Relaxed structures: P42/mnm MgF2(110) on Imma MgB7(011)

2 cells of MgF2(110) on 1 of MgB7(011), with [001] along [100]; the film is strained by +1.7% and −1.6% in the plane and +0.5% along its normal. The learned potential PET-MAD placed the film on the substrate, for up to three pairs of terminations. DFT then relaxed up to 6 Å on each side of the interface, with the rest of the substrate held and the rest of the film rigid, and the same atoms of each slab alone.

The interface (84 B, 48 F and 36 Mg atoms), relaxed in r2SCAN+rVV10:
168
Lattice="5.9545 0 0 2.9772 6.5951 0 0 0 51.2" pbc="T T F"
B 3.829 2.177 6.549
B 1.6 0.401 6.598
B 4.358 0.41 6.599
B 2.128 2.179 6.553
Mg 3 4.418 6.697
B 5.952 5.987 6.839
B 5.955 0.289 7.129
B 2.978 1.001 7.474
B 5.045 2.989 7.525
B 6.865 2.99 7.524
B 5.956 4.529 7.764
B 5.954 1.719 8.347
B 4.506 4.096 8.807
B 7.406 4.094 8.804
B 2.978 4.867 8.94
Mg 4.441 6.507 8.897
Mg 7.466 6.505 8.896
B 2.978 1.473 9.239
B 1.466 2.366 9.192
B 4.488 2.367 9.194
B 5.956 4.807 9.612
B 5.955 1.979 10.187
B 5.037 3.521 10.46
B 6.875 3.521 10.458
B 2.977 5.556 10.541
B 5.954 6.387 10.5
B 5.955 0.638 11.274
Mg 2.977 1.877 11.45
B 4.448 6.164 11.396
B 7.461 6.164 11.396
B 2.05 4.406 11.546
B 3.904 4.406 11.546
B 0.927 0.485 12.816
B 5.027 0.485 12.816
Mg 5.955 3.014 12.913
B 4.448 5.321 12.966
B 7.461 5.321 12.966
B 2.977 4.253 13.088
B 5.954 5.15 13.824
B 2.977 5.938 13.836
B 2.05 1.345 13.924
B 3.904 1.345 13.924
B 2.977 2.877 14.157
B 2.977 0.075 14.778
B 1.506 2.495 15.162
B 4.448 2.495 15.162
B 5.955 3.369 15.208
Mg 4.466 4.928 15.376
Mg 7.443 4.928 15.376
B 2.977 6.487 15.545
B 1.506 0.765 15.591
B 4.448 0.765 15.591
B 2.977 3.185 15.975
B 2.977 0.383 16.596
B 2.05 1.915 16.829
B 3.904 1.915 16.829
B 5.955 3.917 16.917
B 2.977 4.706 16.928
B 5.955 5.603 17.665
Mg 5.955 0.247 17.84
B 4.483 4.534 17.787
B 7.426 4.534 17.787
B 5.027 2.775 17.936
B 6.881 2.775 17.936
B 5.028 5.45 19.207
B 6.881 5.45 19.207
Mg 2.977 1.383 19.303
B 4.484 3.691 19.357
B 7.426 3.691 19.357
B 5.955 2.623 19.478
B 2.972 3.492 20.225
B 5.963 4.299 20.233
B 3.901 6.324 20.301
B 8.005 6.329 20.31
B 5.958 1.263 20.552
B 2.986 5.053 21.149
B 1.465 0.879 21.546
B 2.966 1.742 21.536
B 4.483 0.869 21.59
Mg 4.496 3.277 21.755
Mg 1.523 3.349 21.878
B 5.961 4.878 21.96
B 4.462 5.749 21.973
B 7.477 5.731 21.985
B 5.954 1.533 22.434
B 3.002 5.322 22.981
B 0.94 0.282 23.246
B 5.026 0.256 23.26
B 2.925 2.232 23.346
B 5.894 3.09 23.472
B 3.216 3.85 23.777
B 1.302 2.381 24.12
B 4.346 2.706 24.238
B 3.852 1.084 24.301
Mg 6.042 5.389 24.341
B 2.135 1.011 24.351
F 7.401 5.035 25.78
F 4.761 5.138 25.842
F 6.037 0.445 26.895
Mg 3.097 5.048 26.924
Mg 1.606 1.709 26.956
Mg 4.554 1.758 26.971
F 3.059 3.058 26.984
F 6.068 3.027 27.051
F 3.111 0.426 27.234
Mg 6.086 5.016 27.275
F 4.5 5.019 28.369
F 7.661 5.028 28.364
F 1.596 1.749 28.981
F 4.603 1.771 28.987
Mg 3.102 1.74 30.277
Mg 6.081 1.754 30.294
F 3.101 3.725 30.348
F 6.083 3.751 30.283
Mg 4.577 5.041 30.328
Mg 7.586 5.044 30.327
F 6.081 6.34 30.277
F 3.103 6.36 30.337
F 1.618 1.744 31.601
F 4.595 1.744 31.601
F 4.595 5.038 32.281
F 7.572 5.038 32.281
F 3.106 0.433 33.568
F 6.083 0.433 33.568
Mg 1.617 1.743 33.571
Mg 4.595 1.743 33.571
F 3.106 3.052 33.574
F 6.083 3.052 33.574
Mg 3.106 5.04 33.571
Mg 6.083 5.04 33.571
F 4.595 5.042 34.861
F 7.572 5.042 34.861
F 1.618 1.741 35.54
F 4.595 1.741 35.54
Mg 3.106 1.743 36.83
Mg 6.083 1.743 36.83
F 3.106 3.731 36.827
F 6.083 3.731 36.827
Mg 4.595 5.04 36.83
Mg 7.572 5.04 36.83
F 3.106 6.35 36.834
F 6.083 6.35 36.834
F 1.618 1.744 38.12
F 4.595 1.744 38.12
F 4.595 5.038 38.8
F 7.572 5.038 38.8
F 3.107 0.431 40.106
F 6.084 0.431 40.106
Mg 1.618 1.743 40.139
Mg 4.595 1.743 40.139
F 3.107 3.056 40.113
F 6.084 3.056 40.113
Mg 3.106 5.042 40.062
Mg 6.083 5.042 40.062
F 4.595 5.043 41.367
F 7.572 5.043 41.367
F 1.616 1.74 42.117
F 4.594 1.74 42.117
Mg 4.596 5.04 43.278
Mg 7.573 5.04 43.278
Mg 3.105 1.742 43.525
Mg 6.082 1.742 43.525
F 3.107 3.793 43.485
F 6.084 3.793 43.485
F 3.107 6.287 43.494
F 6.084 6.287 43.494
F 1.615 1.748 44.691
F 4.593 1.748 44.691

The slab of Imma MgB7(011) alone (84 B and 12 Mg atoms), relaxed in r2SCAN+rVV10:
96
Lattice="5.9545 0 0 2.9772 6.5951 0 0 0 30.72" pbc="T T F"
B 2.128 2.179 6.539
B 3.829 2.177 6.534
B 1.6 0.401 6.583
B 4.358 0.41 6.584
Mg 3 4.418 6.682
B 5.952 5.987 6.824
B 5.955 0.289 7.114
B 2.978 1.001 7.459
B 5.045 2.989 7.51
B 6.865 2.99 7.509
B 5.956 4.529 7.749
B 5.954 1.719 8.332
B 4.506 4.096 8.792
B 7.406 4.094 8.789
B 2.978 4.867 8.925
Mg 4.441 6.507 8.882
Mg 7.466 6.505 8.881
B 2.978 1.473 9.224
B 1.466 2.366 9.177
B 4.488 2.367 9.179
B 5.956 4.807 9.597
B 5.955 1.979 10.172
B 5.037 3.521 10.445
B 6.875 3.521 10.443
B 2.977 5.556 10.526
B 5.954 6.387 10.485
B 5.955 0.638 11.259
Mg 2.977 1.877 11.435
B 4.448 6.164 11.381
B 7.461 6.164 11.381
B 2.05 4.406 11.531
B 3.904 4.406 11.531
B 0.927 0.485 12.801
B 5.027 0.485 12.801
Mg 5.955 3.014 12.898
B 4.448 5.321 12.951
B 7.461 5.321 12.951
B 2.977 4.253 13.073
B 5.954 5.15 13.809
B 2.977 5.938 13.821
B 2.05 1.345 13.909
B 3.904 1.345 13.909
B 2.977 2.877 14.142
B 2.977 0.075 14.763
B 1.506 2.495 15.147
B 4.448 2.495 15.147
B 5.955 3.369 15.193
Mg 4.466 4.928 15.361
Mg 7.443 4.928 15.361
B 2.977 6.487 15.53
B 1.506 0.765 15.576
B 4.448 0.765 15.576
B 2.977 3.185 15.96
B 2.977 0.383 16.581
B 2.05 1.915 16.814
B 3.904 1.915 16.814
B 5.955 3.917 16.902
B 2.977 4.706 16.914
B 5.955 5.603 17.65
Mg 5.955 0.247 17.825
B 4.483 4.534 17.771
B 7.426 4.534 17.771
B 5.027 2.775 17.922
B 6.881 2.775 17.922
B 5.028 5.45 19.192
B 6.881 5.45 19.192
Mg 2.977 1.383 19.288
B 4.484 3.691 19.342
B 7.426 3.691 19.342
B 5.955 2.623 19.463
B 2.977 3.486 20.242
B 5.954 4.28 20.189
B 3.897 6.334 20.289
B 8.012 6.334 20.289
B 5.954 1.28 20.549
B 2.977 5.053 21.121
B 2.977 1.792 21.502
B 1.473 0.904 21.56
B 4.48 0.903 21.558
B 5.955 5.023 21.768
Mg 4.483 3.366 21.896
Mg 7.425 3.365 21.895
B 4.421 5.757 21.943
B 7.489 5.757 21.942
B 5.953 1.503 22.426
B 2.978 5.297 22.96
B 0.917 0.236 23.241
B 5.036 0.236 23.241
B 2.975 2.16 23.263
B 5.955 2.828 23.803
B 2.976 3.827 23.892
Mg 5.963 5.383 24.092
B 2.141 0.994 24.245
B 3.813 0.996 24.249
B 1.637 2.801 24.23
B 4.317 2.791 24.23

The strained slab of P42/mnm MgF2(110) alone (48 F and 24 Mg atoms), relaxed in r2SCAN+rVV10:
72
Lattice="5.9545 0 0 2.9772 6.5951 0 0 0 32" pbc="T T F"
F 4.652 5.021 6.513
F 7.629 5.021 6.513
F 3.163 0.477 7.72
F 6.141 0.477 7.72
F 3.163 2.969 7.72
F 6.141 2.968 7.72
Mg 3.163 5.021 7.663
Mg 6.14 5.021 7.663
Mg 1.675 1.723 7.917
Mg 4.652 1.723 7.917
F 4.652 5.021 9.085
F 7.629 5.021 9.085
F 1.675 1.722 9.834
F 4.652 1.722 9.834
Mg 3.163 1.722 11.136
Mg 6.141 1.722 11.136
F 3.163 3.707 11.098
F 6.141 3.707 11.098
Mg 4.652 5.019 11.059
Mg 7.629 5.019 11.059
F 3.163 6.332 11.099
F 6.141 6.332 11.099
F 1.675 1.723 12.4
F 4.652 1.723 12.4
F 4.652 5.017 13.08
F 7.629 5.017 13.08
F 0.186 0.412 14.367
F 3.163 0.412 14.367
Mg 1.675 1.721 14.37
Mg 4.652 1.721 14.37
F 3.163 3.03 14.373
F 6.14 3.03 14.373
Mg 3.163 5.019 14.37
Mg 6.141 5.019 14.37
F 4.652 5.02 15.66
F 7.629 5.02 15.66
F 1.675 1.719 16.34
F 4.652 1.719 16.34
Mg 3.163 1.721 17.63
Mg 6.141 1.721 17.63
F 3.163 3.709 17.627
F 6.141 3.709 17.627
Mg 4.652 5.019 17.63
Mg 7.629 5.019 17.63
F 3.163 6.328 17.633
F 6.14 6.328 17.633
F 1.675 1.723 18.919
F 4.652 1.723 18.919
F 4.652 5.017 19.599
F 7.629 5.017 19.599
F 0.186 0.409 20.905
F 3.164 0.409 20.905
Mg 1.675 1.722 20.938
Mg 4.652 1.722 20.938
F 3.164 3.035 20.912
F 6.141 3.035 20.912
Mg 3.163 5.02 20.861
Mg 6.14 5.02 20.861
F 4.652 5.022 22.166
F 7.629 5.022 22.166
F 1.673 1.719 22.916
F 4.651 1.719 22.916
Mg 4.653 5.019 24.077
Mg 7.63 5.019 24.077
Mg 3.162 1.721 24.324
Mg 6.139 1.721 24.324
F 3.164 3.772 24.285
F 6.141 3.772 24.285
F 3.164 6.265 24.293
F 6.141 6.265 24.293
F 1.672 1.727 25.49
F 4.65 1.727 25.49
